Relaxed structures: Cmce BaB2Se6(001) on Pnma La2TiO5(001)

2 cells of BaB2Se6(001) on 2 of La2TiO5(001), with [010] along [010]; the film is strained by +1.8% and −2.5% in the plane and +0.5% along its normal. The learned potential PET-MAD placed the film on the substrate, for up to three pairs of terminations. DFT then relaxed up to 6 Å on each side of the interface, with the rest of the substrate held and the rest of the film rigid, and the same atoms of each slab alone.

The interface (16 B, 8 Ba, 32 La, 80 O, 48 Se and 16 Ti atoms), relaxed in r2SCAN+rVV10:
200
Lattice="7.8388 0 0 0 10.9959 0 0 0 56" pbc="T T F"
O 2.942 2.511 7.091
O 6.861 2.511 7.091
La 0.976 3.834 7.315
La 4.895 3.834 7.315
O 2.947 8.784 7.658
O 6.867 8.784 7.658
O 2.945 5.235 7.954
O 6.864 5.235 7.954
Ti 0.974 8.959 8.085
Ti 4.893 8.959 8.085
O 0.979 10.551 8.793
O 4.898 10.551 8.793
La 2.939 1.129 8.995
La 6.858 1.129 8.995
O 0.978 2.503 9.221
O 4.897 2.503 9.221
O 0.983 7.912 9.521
O 4.902 7.912 9.521
La 2.944 6.413 9.822
La 6.863 6.413 9.822
O 0.984 5.174 10.608
O 4.904 5.174 10.608
O 2.937 2.94 10.908
O 6.856 2.94 10.908
Ti 0.994 3.421 10.892
Ti 4.913 3.421 10.892
O 2.939 10.926 11.159
O 6.859 10.926 11.159
La 0.98 9.537 11.582
La 4.899 9.537 11.582
O 2.94 8.006 11.897
O 6.86 8.006 11.897
O 0.98 3.003 12.68
O 4.899 3.003 12.68
La 2.939 1.494 12.986
La 6.859 1.494 12.986
O 0.98 0.092 13.454
O 4.899 0.092 13.454
Ti 2.939 7.625 13.745
Ti 6.859 7.625 13.745
O 0.98 8.112 13.707
O 4.899 8.112 13.707
O 2.939 5.906 14.224
O 6.859 5.906 14.224
La 0.98 4.445 14.732
La 4.899 4.445 14.732
O 2.939 3.089 14.894
O 6.859 3.089 14.894
O 2.939 8.587 15.375
O 6.859 8.587 15.375
La 0.98 9.943 15.537
La 4.899 9.943 15.537
O 2.939 0.408 16.045
O 6.859 0.408 16.045
Ti 2.939 2.127 16.524
Ti 6.859 2.127 16.524
O 0.98 2.614 16.562
O 4.899 2.614 16.562
O 0.98 5.59 16.815
O 4.899 5.59 16.815
La 2.939 6.992 17.283
La 6.859 6.992 17.283
O 0.98 8.501 17.588
O 4.899 8.501 17.588
O 2.939 2.495 18.369
O 6.859 2.495 18.369
La 0.98 4.004 18.675
La 4.899 4.004 18.675
O 2.939 5.406 19.142
O 6.859 5.406 19.142
O 2.939 8.382 19.396
O 6.859 8.382 19.396
Ti 0.98 8.868 19.434
Ti 4.899 8.868 19.434
O 0.98 10.588 19.913
O 4.899 10.588 19.913
La 2.939 1.053 20.421
La 6.859 1.053 20.421
O 0.98 2.409 20.583
O 4.899 2.409 20.583
O 0.98 7.906 21.064
O 4.899 7.906 21.064
La 2.939 6.551 21.226
La 6.859 6.551 21.226
O 0.98 5.09 21.734
O 4.899 5.09 21.734
Ti 0.98 3.371 22.213
Ti 4.899 3.371 22.213
O 2.939 2.884 22.251
O 6.859 2.884 22.251
O 2.939 10.904 22.504
O 6.859 10.904 22.504
La 0.98 9.502 22.972
La 4.899 9.502 22.972
O 2.939 7.993 23.277
O 6.859 7.993 23.277
O 0.978 2.997 24.094
O 4.902 3.009 24.062
La 2.958 1.445 24.399
La 6.845 1.442 24.409
O 0.985 0.109 24.724
O 4.898 0.013 24.841
O 4.889 7.176 24.903
Ti 3.041 7.508 25.078
Ti 6.948 7.526 25.063
O 0.969 8.085 25.065
La 4.886 4.814 25.84
O 2.685 5.871 25.767
O 7.088 5.876 25.826
La 0.982 4.276 26.347
O 6.605 8.669 26.435
O 3.134 3.052 26.515
O 6.665 3.087 26.541
O 3.182 8.611 26.564
La 0.977 9.824 26.784
O 7.001 0.483 27.112
O 2.823 0.434 27.16
La 4.937 10.171 27.297
Ti 2.928 2.003 27.932
Ti 6.807 2.019 27.942
O 4.795 5.736 27.891
O 1.045 2.353 28.192
O 1.016 5.491 28.24
La 6.804 6.963 28.313
O 4.949 1.749 28.369
La 2.771 6.907 28.357
O 0.875 8.262 28.4
O 5.345 8.72 29.082
Se 6.42 3.695 30.631
Se 3.955 1.365 30.92
Se 2.522 9.163 30.88
Se 0.163 0.427 30.975
Se 4.029 5.89 31.14
Se 0.27 6.787 31.204
Ba 5.63 9.12 31.564
B 5.473 2.386 31.906
B 5.553 4.893 32.078
B 1.58 10.464 32.133
B 1.653 7.915 32.24
Ba 1.498 3.669 32.277
Se 6.81 1.222 32.871
Se 2.921 0.721 32.985
Se 6.896 6.019 33.089
Se 3.022 6.71 33.142
Se 4.736 3.583 33.444
Se 0.783 9.213 33.574
Se 0.674 3.66 35.767
Se 4.593 9.158 35.767
Se 6.806 0.489 36.245
Se 2.887 5.987 36.245
Se 2.875 1.372 36.253
Se 6.794 6.87 36.253
B 1.443 2.418 37.234
Ba 5.359 3.676 37.224
B 1.442 4.934 37.212
B 5.362 7.916 37.234
Ba 1.44 9.174 37.224
B 5.362 10.432 37.212
Se 3.934 0.494 38.189
Se 0.005 1.357 38.2
Se 0.015 5.992 38.189
Se 3.925 6.855 38.2
Se 2.206 3.693 38.683
Se 6.125 9.191 38.683
Se 6.119 3.694 40.931
Se 2.2 9.192 40.931
Se 0.014 0.501 41.429
Se 3.924 1.361 41.418
Se 3.933 5.999 41.429
Se 0.005 6.858 41.418
B 5.36 2.422 42.385
Ba 1.435 3.686 42.392
B 5.36 4.937 42.405
B 1.441 7.92 42.385
Ba 5.354 9.184 42.392
B 1.441 10.435 42.405
Se 2.891 0.481 43.372
Se 6.796 1.381 43.368
Se 6.811 5.979 43.372
Se 2.877 6.879 43.368
Se 4.589 3.665 43.85
Se 0.669 9.163 43.85
Se 0.886 3.658 46.061
Se 4.805 9.156 46.061
Se 6.858 0.597 46.64
Se 2.942 1.219 46.641
Se 2.938 6.095 46.64
Se 6.862 6.717 46.641
Ba 5.453 3.657 47.279
Ba 1.534 9.155 47.279
B 1.583 2.404 47.573
B 1.58 4.91 47.576
B 5.503 7.902 47.573
B 5.5 10.409 47.576
Se 3.985 0.316 48.581
Se 0.07 1.502 48.577
Se 0.066 5.814 48.581
Se 3.99 7 48.577
Se 2.435 3.658 48.963
Se 6.355 9.156 48.963

The strained slab of Cmce BaB2Se6(001) alone (16 B, 8 Ba and 48 Se atoms), relaxed in r2SCAN+rVV10:
72
Lattice="7.8388 0 0 0 10.9959 0 0 0 32" pbc="T T F"
Se 6.428 3.704 6.868
Se 2.509 9.201 6.868
Se 0.141 0.381 7.236
Se 4.061 1.529 7.237
Se 4.06 5.879 7.235
Se 0.141 7.026 7.237
B 5.561 4.953 8.25
B 1.642 10.45 8.25
B 5.561 2.456 8.251
B 1.642 7.953 8.251
Ba 1.602 3.704 8.518
Ba 5.522 9.202 8.518
Se 3.011 0.634 9.179
Se 6.932 1.277 9.178
Se 6.931 6.132 9.179
Se 3.013 6.774 9.178
Se 4.829 3.705 9.755
Se 0.91 9.202 9.755
Se 0.755 3.71 11.956
Se 4.674 9.208 11.956
Se 6.887 0.539 12.434
Se 2.956 1.422 12.442
Se 2.968 6.036 12.434
Se 6.876 6.92 12.442
B 1.524 2.468 13.423
Ba 5.441 3.726 13.412
B 1.524 4.984 13.4
B 5.443 7.966 13.423
Ba 1.521 9.224 13.412
B 5.443 10.482 13.4
Se 4.015 0.543 14.378
Se 0.087 1.407 14.389
Se 0.096 6.041 14.378
Se 4.006 6.905 14.389
Se 2.287 3.743 14.872
Se 6.206 9.241 14.872
Se 6.2 3.744 17.12
Se 2.281 9.242 17.12
Se 0.095 0.551 17.618
Se 4.005 1.41 17.607
Se 4.014 6.049 17.618
Se 0.086 6.908 17.607
B 5.441 2.472 18.573
Ba 1.516 3.736 18.58
B 5.441 4.987 18.593
B 1.522 7.97 18.573
Ba 5.436 9.234 18.58
B 1.522 10.485 18.593
Se 2.973 0.531 19.561
Se 6.877 1.431 19.557
Se 6.892 6.029 19.561
Se 2.958 6.929 19.557
Se 4.67 3.715 20.039
Se 0.751 9.213 20.039
Se 0.967 3.708 22.25
Se 4.886 9.206 22.25
Se 6.939 0.647 22.829
Se 3.024 1.269 22.83
Se 3.02 6.145 22.829
Se 6.943 6.767 22.83
Ba 5.534 3.707 23.468
Ba 1.615 9.205 23.468
B 1.665 2.454 23.762
B 1.661 4.96 23.764
B 5.584 7.952 23.762
B 5.581 10.458 23.764
Se 4.066 0.365 24.77
Se 0.152 1.552 24.766
Se 0.147 5.863 24.77
Se 4.071 7.05 24.766
Se 2.517 3.707 25.152
Se 6.436 9.205 25.152

The interface (16 B, 8 Ba, 32 La, 80 O, 48 Se and 16 Ti atoms), relaxed in r2SCAN+rVV10:
200
Lattice="7.8388 0 0 0 10.9959 0 0 0 57.6" pbc="T T F"
La 2.944 6.976 6.581
La 6.864 6.976 6.581
O 0.983 8.088 6.669
O 4.902 8.088 6.669
O 2.899 5.631 8.154
O 6.819 5.631 8.154
O 2.946 8.518 8.362
O 6.866 8.518 8.362
Ti 0.978 8.883 8.487
Ti 4.897 8.883 8.487
O 0.981 10.592 8.922
O 4.901 10.592 8.922
La 2.938 1.161 9.511
La 6.858 1.161 9.511
O 0.978 2.38 9.688
O 4.898 2.38 9.688
O 0.983 7.931 10.061
O 4.902 7.931 10.061
La 2.94 6.422 10.277
La 6.859 6.422 10.277
O 0.98 5.184 11.058
O 4.899 5.184 11.058
O 2.939 2.945 11.301
O 6.858 2.945 11.301
Ti 0.984 3.417 11.253
Ti 4.904 3.417 11.253
O 2.939 10.953 11.48
O 6.858 10.953 11.48
La 0.98 9.495 11.988
La 4.899 9.495 11.988
O 2.94 8.036 12.311
O 6.859 8.036 12.311
O 0.98 3.003 13.077
O 4.899 3.003 13.077
La 2.939 1.494 13.382
La 6.859 1.494 13.382
O 0.98 0.092 13.85
O 4.899 0.092 13.85
Ti 2.939 7.625 14.142
Ti 6.859 7.625 14.142
O 0.98 8.112 14.103
O 4.899 8.112 14.103
O 2.939 5.906 14.62
O 6.859 5.906 14.62
La 0.98 4.445 15.128
La 4.899 4.445 15.128
O 2.939 3.089 15.29
O 6.859 3.089 15.29
O 2.939 8.587 15.772
O 6.859 8.587 15.772
La 0.98 9.943 15.934
La 4.899 9.943 15.934
O 2.939 0.408 16.442
O 6.859 0.408 16.442
Ti 2.939 2.127 16.92
Ti 6.859 2.127 16.92
O 0.98 2.614 16.959
O 4.899 2.614 16.959
O 0.98 5.59 17.212
O 4.899 5.59 17.212
La 2.939 6.992 17.679
La 6.859 6.992 17.679
O 0.98 8.501 17.985
O 4.899 8.501 17.985
O 2.939 2.495 18.766
O 6.859 2.495 18.766
La 0.98 4.004 19.071
La 4.899 4.004 19.071
O 2.939 5.406 19.539
O 6.859 5.406 19.539
O 2.939 8.382 19.792
O 6.859 8.382 19.792
Ti 0.98 8.868 19.831
Ti 4.899 8.868 19.831
O 0.98 10.588 20.309
O 4.899 10.588 20.309
La 2.939 1.053 20.817
La 6.859 1.053 20.817
O 0.98 2.409 20.979
O 4.899 2.409 20.979
O 0.98 7.906 21.46
O 4.899 7.906 21.46
La 2.939 6.551 21.623
La 6.859 6.551 21.623
O 0.98 5.09 22.131
O 4.899 5.09 22.131
O 2.939 2.884 22.648
O 6.859 2.884 22.648
Ti 0.98 3.371 22.609
Ti 4.899 3.371 22.609
O 2.939 10.904 22.901
O 6.859 10.904 22.901
La 0.98 9.502 23.368
La 4.899 9.502 23.368
O 2.939 7.993 23.674
O 6.859 7.993 23.674
O 0.981 2.978 24.449
O 4.9 2.984 24.45
La 2.943 1.517 24.754
La 6.857 1.518 24.753
O 0.98 0.073 25.254
O 4.9 0.077 25.256
Ti 2.943 7.585 25.511
Ti 6.859 7.585 25.511
O 0.981 8.059 25.458
O 4.9 8.071 25.456
O 6.852 5.817 25.749
O 2.952 5.818 25.751
La 0.982 4.54 26.462
La 4.903 4.545 26.513
O 2.955 3.05 26.71
O 6.851 3.048 26.71
O 2.944 8.626 27.083
O 6.857 8.626 27.081
La 0.981 9.864 27.208
La 4.901 9.872 27.211
O 2.932 0.373 27.907
O 6.871 0.364 27.913
Ti 2.931 2.105 28.298
Ti 6.869 2.097 28.298
O 4.902 2.449 28.417
O 0.985 2.484 28.372
O 0.997 5.391 28.569
O 4.928 5.347 28.661
O 6.893 2.822 30.115
O 2.918 2.857 30.119
La 4.915 3.995 30.21
La 0.972 4.098 30.154
Se 5.257 1.415 32.706
Se 1.325 6.899 32.703
Se 6.777 9.102 33.046
Se 2.882 10.254 33.043
Se 2.817 3.58 33.081
Se 6.806 4.775 33.128
B 4.371 0.175 34.083
B 4.364 2.648 34.077
B 0.484 5.697 34.146
B 0.436 8.181 34.062
Ba 0.405 1.404 34.269
Ba 4.327 6.973 34.384
Se 5.694 3.848 35.033
Se 1.819 9.35 34.98
Se 5.745 9.986 35.007
Se 1.84 4.501 35.065
Se 3.627 1.414 35.59
Se 7.566 6.961 35.606
Se 7.437 1.452 37.784
Se 3.518 6.95 37.784
Se 1.8 3.741 38.27
Se 5.73 4.624 38.262
Se 5.719 9.239 38.27
Se 1.811 10.122 38.262
B 0.367 0.178 39.228
Ba 4.284 1.436 39.24
B 4.286 5.676 39.228
Ba 0.364 6.934 39.24
B 0.367 2.694 39.251
B 4.286 8.192 39.251
Se 6.769 3.755 40.217
Se 2.858 4.619 40.206
Se 2.849 9.253 40.217
Se 6.778 10.117 40.206
Se 1.13 1.42 40.7
Se 5.049 6.918 40.7
Se 5.044 1.418 42.948
Se 1.124 6.916 42.948
Se 2.849 3.752 43.435
Se 6.777 4.612 43.446
Se 6.768 9.25 43.435
Se 2.857 10.11 43.446
B 4.285 0.175 44.421
Ba 0.359 1.426 44.408
B 4.285 2.69 44.401
B 0.365 5.673 44.421
Ba 4.279 6.924 44.408
B 0.365 8.188 44.401
Se 5.72 3.732 45.385
Se 1.816 4.631 45.389
Se 1.801 9.229 45.385
Se 5.735 10.129 45.389
Se 3.513 1.448 45.867
Se 7.433 6.945 45.867
Se 7.649 1.454 48.078
Se 3.729 6.952 48.078
Se 1.867 3.893 48.658
Se 5.782 4.515 48.657
Se 5.786 9.391 48.658
Se 1.863 10.013 48.657
Ba 4.377 1.456 49.296
Ba 0.458 6.954 49.296
B 0.504 0.202 49.592
B 0.508 2.708 49.59
B 4.424 5.7 49.592
B 4.427 8.206 49.59
Se 6.833 3.61 50.594
Se 2.91 4.797 50.598
Se 2.914 9.108 50.594
Se 6.829 10.295 50.598
Se 1.36 1.455 50.98
Se 5.279 6.953 50.98

The interface (16 B, 8 Ba, 32 La, 80 O, 48 Se and 16 Ti atoms), relaxed in r2SCAN+rVV10:
200
Lattice="7.8388 0 0 0 10.9959 0 0 0 60.48" pbc="T T F"
La 2.939 7.465 7.753
La 6.859 7.465 7.753
O 0.976 6.422 8.094
O 4.895 6.422 8.094
O 0.981 9.132 8.255
O 4.9 9.132 8.255
O 2.94 8.225 9.983
O 6.86 8.225 9.983
Ti 0.977 8.872 10.02
Ti 4.897 8.872 10.02
O 0.979 10.458 10.847
O 4.899 10.458 10.847
La 2.939 1.049 11.061
La 6.858 1.049 11.061
O 0.979 2.314 11.17
O 4.898 2.314 11.17
O 0.981 7.804 11.7
O 4.9 7.804 11.7
La 2.941 6.545 11.876
La 6.86 6.545 11.876
O 0.983 5.094 12.432
O 4.902 5.094 12.432
Ti 0.985 3.352 12.734
Ti 4.905 3.352 12.734
O 2.938 2.851 12.803
O 6.858 2.851 12.803
O 2.939 10.923 13.061
O 6.858 10.923 13.061
La 0.98 9.512 13.458
La 4.899 9.512 13.458
O 2.939 7.957 13.799
O 6.859 7.957 13.799
O 0.98 3.003 14.594
O 4.899 3.003 14.594
La 2.939 1.494 14.899
La 6.859 1.494 14.899
O 0.98 0.092 15.367
O 4.899 0.092 15.367
O 0.98 8.112 15.62
O 4.899 8.112 15.62
Ti 2.939 7.625 15.659
Ti 6.859 7.625 15.659
O 2.939 5.906 16.137
O 6.859 5.906 16.137
La 0.98 4.445 16.645
La 4.899 4.445 16.645
O 2.939 3.089 16.807
O 6.859 3.089 16.807
O 2.939 8.587 17.289
O 6.859 8.587 17.289
La 0.98 9.943 17.451
La 4.899 9.943 17.451
O 2.939 0.408 17.959
O 6.859 0.408 17.959
Ti 2.939 2.127 18.437
Ti 6.859 2.127 18.437
O 0.98 2.614 18.476
O 4.899 2.614 18.476
O 0.98 5.59 18.729
O 4.899 5.59 18.729
La 2.939 6.992 19.197
La 6.859 6.992 19.197
O 0.98 8.501 19.502
O 4.899 8.501 19.502
O 2.939 2.495 20.283
O 6.859 2.495 20.283
La 0.98 4.004 20.588
La 4.899 4.004 20.588
O 2.939 5.406 21.056
O 6.859 5.406 21.056
O 2.939 8.382 21.309
O 6.859 8.382 21.309
Ti 0.98 8.868 21.348
Ti 4.899 8.868 21.348
O 0.98 10.588 21.826
O 4.899 10.588 21.826
La 2.939 1.053 22.334
La 6.859 1.053 22.334
O 0.98 2.409 22.496
O 4.899 2.409 22.496
O 0.98 7.906 22.978
O 4.899 7.906 22.978
La 2.939 6.551 23.14
La 6.859 6.551 23.14
O 0.98 5.09 23.648
O 4.899 5.09 23.648
Ti 0.98 3.371 24.126
Ti 4.899 3.371 24.126
O 2.939 2.884 24.165
O 6.859 2.884 24.165
O 2.939 10.904 24.418
O 6.859 10.904 24.418
La 0.98 9.502 24.886
La 4.899 9.502 24.886
O 2.939 7.993 25.191
O 6.859 7.993 25.191
O 0.985 3.047 25.993
O 4.892 3.042 25.988
La 2.939 1.488 26.287
La 6.858 1.485 26.356
O 0.988 0.095 26.716
O 4.892 0.086 26.709
O 0.976 8.146 26.998
O 4.906 8.124 27.006
Ti 2.933 7.662 27.083
Ti 6.863 7.657 27.053
O 6.869 5.903 27.368
O 2.925 5.927 27.505
La 0.929 4.447 27.921
La 4.938 4.472 27.867
O 2.939 3.206 28.089
O 6.852 3.189 28.053
O 2.935 8.714 28.634
O 6.868 8.69 28.64
La 0.956 9.999 28.712
La 4.93 9.978 28.707
O 2.967 0.504 28.967
O 6.837 0.629 29.003
Ti 2.95 2.132 29.661
Ti 6.824 2.304 29.85
O 1.045 2.638 29.775
O 4.848 2.791 29.774
O 6.944 4.244 30.754
O 2.99 2.183 31.503
O 6.777 1.892 31.668
La 0.987 3.359 32.035
La 4.907 3.53 32.032
O 2.894 4.458 33.008
Se 7.175 4.644 34.393
Se 3.362 10.14 34.394
Se 1.014 1.311 34.828
Se 5.098 7.083 34.807
Se 1.055 7.934 34.817
Se 5.221 2.067 34.887
Ba 2.656 4.754 35.386
B 2.541 0.379 35.806
B 6.439 5.949 35.828
B 2.538 8.903 35.816
B 6.493 3.341 35.854
Ba 6.427 10.113 36.124
Se 3.901 1.523 36.775
Se 0.147 2.355 36.785
Se 0.08 6.961 36.763
Se 3.953 7.798 36.764
Se 5.618 4.634 37.198
Se 1.769 10.143 37.306
Se 1.613 4.616 39.536
Se 5.533 10.114 39.536
Se 7.746 1.445 40.014
Se 3.815 2.328 40.021
Se 3.826 6.943 40.014
Se 7.734 7.826 40.021
B 6.301 0.393 40.98
B 2.382 3.374 41.003
Ba 6.299 4.632 40.992
B 2.382 5.891 40.98
B 6.301 8.872 41.003
Ba 2.38 10.13 40.992
Se 4.874 1.45 41.958
Se 0.945 2.314 41.969
Se 0.954 6.948 41.958
Se 4.864 7.812 41.969
Se 3.145 4.649 42.452
Se 7.065 10.147 42.452
Se 7.059 4.651 44.699
Se 3.139 10.149 44.699
Se 0.953 1.457 45.197
Se 4.864 2.317 45.186
Se 4.873 6.955 45.197
Se 0.944 7.815 45.186
B 2.381 0.396 46.173
B 6.3 3.378 46.153
Ba 2.374 4.642 46.16
B 6.3 5.894 46.173
B 2.381 8.876 46.153
Ba 6.294 10.14 46.16
Se 3.831 1.437 47.14
Se 7.736 2.337 47.137
Se 7.75 6.935 47.14
Se 3.816 7.835 47.137
Se 5.529 4.621 47.618
Se 1.609 10.119 47.618
Se 1.825 4.614 49.829
Se 5.745 10.112 49.829
Se 7.797 1.553 50.409
Se 3.882 2.175 50.409
Se 3.878 7.051 50.409
Se 7.801 7.673 50.409
Ba 6.393 4.613 51.047
Ba 2.473 10.111 51.047
B 6.439 0.369 51.344
B 2.523 3.36 51.342
B 2.52 5.867 51.344
B 6.443 8.858 51.342
Se 4.925 1.272 52.35
Se 1.01 2.458 52.345
Se 1.005 6.77 52.35
Se 4.929 7.956 52.345
Se 3.375 4.614 52.732
Se 7.295 10.112 52.732
